Relaxed structures from a DFT study of these cases:
- Co on Ta's site in TaSi2 (P6222)
- Co on Si's site in TaSi2 (P6222)

They can include metastable forms and reference structures, such as a clean host or a free molecule. Learned potentials proposed many of the starting structures, and made any amorphous part.

A periodic cell (CoSi162Ta80, net moment 1.1 μB), relaxed in r2SCAN:
243
Lattice="14.3266 0 0 -7.1633 12.4072 0 0 0 19.6811" pbc="T T T"
Si 10.667 0.644 1.093
Si 1.103 0.689 1.078
Si 5.907 0.656 1.094
Co -1.194 2.068 1.093
Ta 3.58 2.073 1.099
Ta 8.359 2.063 1.099
Si 10.836 3.447 1.078
Si 1.271 3.491 1.093
Si 6.032 3.48 1.094
Si -1.24 4.746 1.109
Si 3.524 4.792 1.093
Si 8.315 4.784 1.09
Ta -3.566 6.176 1.093
Ta 1.198 6.2 1.088
Ta 5.978 6.208 1.093
Si -1.137 7.599 1.097
Si 3.642 7.62 1.092
Si 8.417 7.617 1.093
Si -3.641 8.926 1.093
Si 1.134 8.923 1.092
Si 5.913 8.944 1.097
Ta -1.202 10.334 1.093
Ta 3.578 10.343 1.088
Ta -5.985 10.367 1.093
Si -3.539 11.759 1.09
Si 1.251 11.751 1.093
Si 6.015 11.797 1.109
Si -0.061 1.381 3.246
Si 12 2.755 3.246
Ta 2.36 0.03 3.263
Si 4.775 1.316 3.279
Si 9.558 1.31 3.278
Si 2.38 2.826 3.278
Si 7.164 2.82 3.279
Ta 0.005 4.14 3.291
Ta 4.782 4.138 3.28
Ta 9.579 4.106 3.263
Si -2.378 5.437 3.283
Si 7.176 5.44 3.276
Si 2.389 5.454 3.278
Si 0.002 6.951 3.279
Si 4.779 6.96 3.278
Si 9.554 6.956 3.278
Ta -2.39 8.272 3.278
Ta 2.388 8.271 3.277
Ta 7.166 8.271 3.278
Si -4.778 9.587 3.278
Si -0.003 9.583 3.278
Si 4.773 9.592 3.279
Si -2.4 11.103 3.276
Si 2.386 11.089 3.278
Si 7.154 11.105 3.283
Ta -0.006 12.405 3.28
Ta 4.771 12.403 3.291
Si 3.629 0.658 5.461
Si 8.414 0.654 5.466
Si 13.194 0.659 5.468
Ta 1.191 2.066 5.466
Ta 5.969 2.068 5.466
Ta 10.748 2.07 5.466
Si -1.255 3.477 5.468
Si 3.525 3.482 5.466
Si 8.31 3.478 5.461
Si 1.253 4.788 5.469
Si 6.032 4.792 5.466
Si 10.807 4.78 5.463
Ta -1.191 6.2 5.467
Ta 3.585 6.204 5.467
Ta 8.362 6.2 5.464
Si -3.639 7.616 5.463
Si 1.137 7.617 5.467
Si 5.914 7.617 5.464
Si -1.139 8.926 5.464
Si 3.639 8.926 5.467
Si 8.415 8.927 5.463
Ta -3.587 10.342 5.464
Ta 1.191 10.338 5.467
Ta 5.966 10.343 5.467
Si -6.032 11.763 5.463
Si -1.257 11.751 5.466
Si 3.522 11.755 5.469
Ta -3.579 6.204 7.648
Ta 8.355 10.339 7.648
Si 1.135 0.656 7.654
Si 5.91 0.655 7.653
Si 10.687 0.659 7.652
Ta -1.194 2.068 7.66
Ta 3.582 2.069 7.653
Ta 8.357 2.067 7.653
Si 1.252 3.477 7.652
Si 6.029 3.48 7.653
Si 10.804 3.479 7.654
Si -1.249 4.787 7.652
Si 3.523 4.791 7.653
Si 8.302 4.79 7.651
Ta 1.194 6.204 7.653
Ta 5.97 6.204 7.652
Si -1.137 7.615 7.654
Si 3.639 7.616 7.654
Si 8.415 7.615 7.651
Si -3.64 8.928 7.651
Si 1.136 8.927 7.654
Si 5.913 8.928 7.654
Ta -1.194 10.339 7.652
Ta 3.582 10.339 7.653
Si -3.526 11.753 7.651
Si 1.252 11.752 7.653
Si 6.025 11.756 7.652
Ta 2.388 0 9.84
Ta 7.163 0 9.84
Ta 11.938 0 9.839
Si 0.001 1.311 9.842
Si 4.775 1.312 9.84
Si 9.551 1.312 9.839
Si 2.388 2.824 9.839
Si 7.164 2.824 9.84
Si 11.937 2.825 9.842
Ta 0 4.136 9.839
Ta 4.776 4.136 9.84
Ta 9.551 4.136 9.84
Si -2.388 5.448 9.839
Si 2.389 5.447 9.84
Si 7.165 5.447 9.839
Si -0.001 6.959 9.84
Si 4.776 6.96 9.84
Si 9.552 6.959 9.839
Ta -2.389 8.272 9.84
Ta 2.388 8.271 9.841
Ta 7.164 8.271 9.84
Si -4.777 9.584 9.839
Si 0 9.583 9.84
Si 4.776 9.584 9.84
Si -2.389 11.095 9.839
Si 2.387 11.096 9.84
Si 7.163 11.095 9.839
Si 3.639 0.655 12.028
Si 8.415 0.655 12.028
Si 13.191 0.654 12.026
Ta 1.194 2.068 12.029
Ta 5.969 2.068 12.027
Ta 10.745 2.068 12.029
Si -1.252 3.482 12.026
Si 3.524 3.481 12.028
Si 8.3 3.48 12.028
Si 1.252 4.792 12.028
Si 6.028 4.792 12.027
Si 10.802 4.792 12.029
Ta -1.194 6.204 12.028
Ta 3.582 6.204 12.028
Ta 8.357 6.205 12.028
Si -3.639 7.614 12.029
Si 1.136 7.615 12.028
Si 5.912 7.617 12.029
Si -1.137 8.926 12.029
Si 3.64 8.928 12.028
Si 8.415 8.928 12.029
Ta -3.582 10.338 12.028
Ta 1.194 10.339 12.028
Ta 5.97 10.339 12.028
Si -6.026 11.751 12.029
Si -1.252 11.751 12.027
Si 3.524 11.751 12.028
Si 1.134 0.66 14.216
Si 5.911 0.656 14.214
Si 10.69 0.654 14.216
Ta -1.194 2.068 14.208
Ta 3.582 2.068 14.215
Ta 8.357 2.068 14.215
Si 1.249 3.482 14.216
Si 6.027 3.479 14.214
Si 10.805 3.476 14.216
Si -1.252 4.791 14.214
Si 3.523 4.792 14.215
Si 8.3 4.793 14.214
Ta 1.195 6.203 14.215
Ta 5.97 6.204 14.216
Ta 10.744 6.202 14.22
Si -1.135 7.612 14.217
Si 3.641 7.617 14.215
Si 8.414 7.616 14.217
Si -3.639 8.927 14.217
Si 1.135 8.926 14.215
Si 5.911 8.931 14.217
Ta -5.968 10.341 14.22
Ta -1.195 10.339 14.216
Ta 3.581 10.339 14.215
Si -3.525 11.75 14.214
Si 1.253 11.751 14.215
Si 6.027 11.752 14.214
Ta 2.386 0.005 16.401
Ta 11.942 0.002 16.402
Si -0.005 1.311 16.399
Si 4.777 1.312 16.401
Si 9.554 1.308 16.399
Si 2.385 2.827 16.399
Si 7.162 2.824 16.401
Si 11.943 2.825 16.399
Ta -0.003 4.134 16.402
Ta 4.778 4.138 16.401
Ta 9.553 4.131 16.401
Si -2.38 5.438 16.404
Si 2.39 5.448 16.402
Si 7.166 5.449 16.404
Si -0.004 6.95 16.406
Si 4.779 6.964 16.402
Si 9.551 6.959 16.405
Ta -2.388 8.266 16.404
Ta 2.388 8.271 16.402
Ta 7.163 8.277 16.404
Si -4.775 9.584 16.405
Si -0.003 9.579 16.402
Si 4.779 9.593 16.406
Si -2.391 11.094 16.404
Si 2.385 11.095 16.402
Si 7.156 11.105 16.404
Ta -0.002 12.405 16.401
Si 3.633 0.662 18.589
Si 8.409 0.657 18.59
Si 13.161 0.743 18.622
Ta 1.2 2.07 18.577
Ta 5.969 2.068 18.591
Ta 10.739 2.066 18.577
Si -1.223 3.393 18.622
Si 3.53 3.478 18.59
Si 8.305 3.474 18.589
Si 1.25 4.784 18.59
Si 6.029 4.794 18.59
Si 10.807 4.779 18.584
Ta -1.182 6.164 18.605
Ta 3.587 6.208 18.588
Ta 8.358 6.206 18.59
Si -3.638 7.611 18.59
Si 1.139 7.613 18.589
Si 5.911 7.63 18.591
Si -1.136 8.913 18.591
Si 3.636 8.93 18.589
Si 8.413 8.932 18.59
Ta -3.583 10.337 18.59
Ta 1.189 10.335 18.588
Ta 5.957 10.379 18.605
Si -1.253 11.749 18.59
Si -6.031 11.764 18.584
Si 3.526 11.759 18.59

A periodic cell (CoSi161Ta81, net moment 1.5 μB), relaxed in r2SCAN:
243
Lattice="14.3266 0 0 -7.1633 12.4072 0 0 0 19.6811" pbc="T T T"
Ta 3.594 2.067 1.04
Si 1.162 0.678 1.095
Si 5.892 0.663 1.111
Si 10.684 0.656 1.091
Ta 8.354 2.066 1.093
Ta 13.121 2.061 1.092
Si 6.022 3.475 1.088
Si 10.802 3.48 1.093
Si -1.246 4.786 1.088
Si 3.516 4.775 1.107
Si 8.299 4.792 1.093
Ta 1.198 6.205 1.099
Ta 5.969 6.202 1.095
Ta 10.741 6.203 1.091
Si -1.135 7.614 1.096
Si 3.635 7.608 1.097
Si 8.414 7.614 1.093
Si -3.637 8.926 1.091
Si 1.135 8.929 1.094
Si 5.911 8.928 1.093
Ta -1.192 10.339 1.095
Ta 3.583 10.342 1.095
Ta 8.355 10.337 1.095
Si -3.522 11.756 1.086
Si 1.247 11.751 1.094
Si 6.031 11.755 1.094
Si 1.291 3.448 1.17
Ta 7.162 0.008 3.282
Ta 11.94 0.008 3.279
Si 9.551 1.314 3.28
Si 0.106 1.391 3.255
Si 4.669 1.391 3.306
Co 2.388 2.772 3.28
Si 7.162 2.817 3.28
Si 11.94 2.817 3.281
Ta 9.551 4.135 3.28
Ta -0.038 4.151 3.279
Ta 4.813 4.151 3.282
Si 2.388 5.299 3.28
Si -2.391 5.447 3.278
Si 7.167 5.447 3.282
Si 0.009 6.955 3.284
Si 4.767 6.955 3.276
Si 9.551 6.96 3.28
Ta -2.388 8.277 3.282
Ta 2.388 8.27 3.28
Ta 7.163 8.277 3.278
Si -4.776 9.584 3.28
Si 0 9.585 3.282
Si 4.776 9.585 3.278
Si -2.388 11.113 3.28
Si 2.388 11.102 3.28
Si 7.163 11.113 3.281
Ta -4.776 12.37 3.28
Si 13.21 0.663 5.45
Si 3.484 3.448 5.391
Si 3.613 0.678 5.465
Si 8.418 0.656 5.47
Ta 1.181 2.067 5.521
Ta 5.981 2.061 5.469
Ta 10.748 2.066 5.467
Si -1.246 3.475 5.473
Si 8.301 3.48 5.467
Si 1.26 4.775 5.453
Si 6.021 4.786 5.473
Si 10.803 4.792 5.468
Ta -1.193 6.202 5.466
Ta 3.577 6.205 5.461
Ta 8.361 6.203 5.469
Si -3.639 7.614 5.467
Si 1.141 7.608 5.463
Si 5.911 7.614 5.464
Si -1.136 8.928 5.467
Si 3.64 8.929 5.467
Si 8.412 8.926 5.469
Ta -3.579 10.337 5.466
Ta 1.193 10.342 5.466
Ta 5.968 10.339 5.466
Si -6.029 11.756 5.475
Si -1.255 11.755 5.467
Si 3.529 11.751 5.467
Si 3.526 4.772 7.631
Si 1.14 0.652 7.671
Si 5.909 0.654 7.654
Si 10.69 0.655 7.654
Ta -1.188 2.067 7.656
Ta 3.576 2.069 7.655
Ta 8.358 2.067 7.657
Si 1.259 3.492 7.665
Si 6.022 3.477 7.652
Si 10.805 3.48 7.655
Si -1.249 4.793 7.655
Si 8.298 4.789 7.654
Ta 1.196 6.208 7.655
Ta 5.967 6.202 7.653
Ta 10.744 6.203 7.656
Si -1.135 7.614 7.654
Si 3.635 7.612 7.654
Si 8.414 7.615 7.655
Si -3.638 8.929 7.654
Si 1.136 8.927 7.651
Si 5.914 8.927 7.653
Ta -1.194 10.338 7.655
Ta 3.584 10.339 7.655
Ta 8.356 10.337 7.656
Si -3.524 11.755 7.65
Si 1.253 11.751 7.654
Si 6.025 11.755 7.652
Ta 7.163 0 9.84
Si 0 1.313 9.844
Si 4.775 1.313 9.84
Si 9.552 1.311 9.84
Si 2.389 2.826 9.843
Si 7.162 2.825 9.839
Si 11.94 2.823 9.842
Ta -0.001 4.137 9.846
Ta 4.777 4.139 9.842
Ta 9.552 4.135 9.841
Si -2.387 5.447 9.841
Si 2.395 5.448 9.835
Si 7.163 5.448 9.841
Si 0.001 6.96 9.84
Si 4.775 6.958 9.84
Si 9.551 6.96 9.841
Ta -2.387 8.271 9.841
Ta 2.388 8.272 9.841
Ta 7.164 8.271 9.841
Si -4.775 9.583 9.841
Si 0 9.583 9.841
Si 4.776 9.582 9.841
Si -2.389 11.095 9.84
Si 2.388 11.095 9.84
Si 7.161 11.095 9.841
Ta -4.774 12.405 9.847
Ta 4.775 12.406 9.844
Si 3.641 0.656 12.029
Si 8.415 0.657 12.027
Si 13.191 0.656 12.029
Ta 1.194 2.068 12.028
Ta 5.97 2.068 12.026
Ta 10.745 2.068 12.028
Si -1.252 3.48 12.03
Si 3.524 3.482 12.028
Si 8.299 3.48 12.027
Si 1.255 4.794 12.026
Si 6.028 4.792 12.027
Si 10.803 4.792 12.028
Ta -1.193 6.204 12.028
Ta 3.582 6.205 12.028
Ta 8.358 6.203 12.027
Si -3.639 7.615 12.028
Si 1.136 7.616 12.027
Si 5.911 7.616 12.027
Si -1.136 8.927 12.027
Si 3.64 8.928 12.027
Si 8.415 8.927 12.027
Ta -3.582 10.339 12.028
Ta 1.194 10.34 12.027
Ta 5.969 10.339 12.028
Si -6.029 11.751 12.029
Si -1.252 11.751 12.026
Si 3.523 11.751 12.028
Si 1.135 0.656 14.213
Si 5.912 0.656 14.212
Si 10.687 0.657 14.215
Ta -1.194 2.068 14.215
Ta 3.581 2.068 14.213
Ta 8.357 2.068 14.214
Si 1.251 3.482 14.213
Si 6.028 3.48 14.212
Si 10.803 3.48 14.214
Si -1.252 4.792 14.214
Si 3.521 4.794 14.215
Si 8.299 4.792 14.214
Ta -3.582 6.203 14.214
Ta 1.193 6.205 14.214
Ta 5.969 6.204 14.214
Si -1.136 7.616 14.214
Si 3.639 7.616 14.214
Si 8.415 7.615 14.214
Si -3.64 8.927 14.214
Si 1.136 8.928 14.214
Si 5.911 8.927 14.214
Ta -5.969 10.339 14.213
Ta -1.194 10.339 14.213
Ta 3.582 10.34 14.214
Si -3.522 11.751 14.213
Si 1.253 11.751 14.213
Si 6.027 11.751 14.215
Ta 11.939 0 16.401
Si 0.001 1.313 16.402
Si 4.775 1.313 16.397
Si 9.55 1.311 16.401
Si 2.386 2.826 16.398
Si 7.162 2.823 16.399
Si 11.94 2.825 16.403
Ta -0.001 4.139 16.399
Ta 4.777 4.137 16.395
Ta 9.55 4.135 16.4
Si -2.388 5.448 16.401
Si 2.381 5.448 16.407
Si 7.163 5.447 16.401
Si 0 6.958 16.402
Si 4.774 6.96 16.401
Si 9.551 6.96 16.401
Ta -2.388 8.271 16.4
Ta 2.388 8.272 16.401
Ta 7.163 8.271 16.4
Si -4.776 9.583 16.4
Si -0.001 9.582 16.401
Si 4.775 9.583 16.401
Si -2.386 11.095 16.4
Si 2.388 11.095 16.401
Si 7.164 11.095 16.402
Ta -4.778 12.405 16.395
Ta 0.001 12.406 16.398
Si 3.635 0.652 18.571
Si 8.412 0.655 18.587
Si 13.194 0.654 18.588
Ta 1.199 2.069 18.586
Ta 5.963 2.067 18.585
Ta 10.744 2.067 18.585
Si -1.246 3.477 18.589
Si 3.517 3.492 18.577
Si 8.297 3.48 18.587
Si 1.249 4.772 18.61
Si 6.024 4.793 18.587
Si 10.804 4.789 18.587
Ta -1.191 6.202 18.589
Ta 3.58 6.208 18.586
Ta 8.358 6.203 18.586
Si -3.639 7.615 18.587
Si 1.141 7.612 18.588
Si 5.911 7.614 18.587
Si -1.138 8.927 18.588
Si 3.64 8.927 18.59
Si 8.414 8.929 18.587
Ta -3.581 10.337 18.585
Ta 1.192 10.339 18.587
Ta 5.969 10.338 18.587
Si -6.027 11.755 18.591
Si -1.249 11.755 18.59
Si 3.522 11.751 18.587
